Relaxed crystal structures

Ca3InAs3 (Pnma), relaxed in r2SCAN:
{"group": "Pnma", "cell": {"a": 12.337, "b": 4.267, "c": 13.795}, "sites": [["Ca", "4c", 0.0626, 0.25, 0.1047], ["Ca", "4c", 0.2697, 0.25, 0.2875], ["Ca", "4c", 0.3455, 0.25, 0.0046], ["In", "4c", 0.0544, 0.25, 0.7001], ["As", "4c", 0.0509, 0.25, 0.3661], ["As", "4c", 0.107, 0.25, 0.8892], ["As", "4c", 0.2569, 0.25, 0.6264]]}

Ca3In2As4 (Pnnm), relaxed in r2SCAN:
{"group": "Pnnm", "cell": {"a": 16.158, "b": 6.668, "c": 4.325}, "sites": [["Ca", "2d", 0, 0.5, 0.5], ["Ca", "4g", 0.3047, 0.2774, 0], ["In", "4g", 0.0882, 0.1383, 0], ["As", "4g", 0.9295, 0.2567, 0], ["As", "4g", 0.3275, 0.7691, 0]]}

CaIn2P2 (P63/mmc), relaxed in r2SCAN:
{"group": "P6_3/mmc", "cell": {"a": 4.049, "c": 17.479}, "sites": [["Ca", "2a", 0, 0, 0], ["In", "4f", "2/3", "1/3", 0.1701], ["P", "4f", "1/3", "2/3", 0.1027]]}

In4AsP3 (I-42m), relaxed in r2SCAN:
{"group": "I-42m", "cell": {"a": 5.956, "c": 11.91}, "sites": [["As", "2a", 0, 0, 0], ["P", "2b", 0, 0, 0.5], ["P", "4d", 0, 0.5, 0.25], ["In", "8i", 0.2552, 0.2552, 0.127]]}
